Relaxed crystal structures

Co9ZnGe2 (P63/mmc), relaxed in r2SCAN:
{"group": "P6_3/mmc", "cell": {"a": 5.039, "c": 12.445}, "sites": [["Zn", "2c", "1/3", "2/3", 0.25], ["Co", "6h", 0.8342, 0.6684, 0.25], ["Co", "12k", 0.1645, 0.329, 0.0828], ["Ge", "4f", "1/3", "2/3", 0.5827]]}
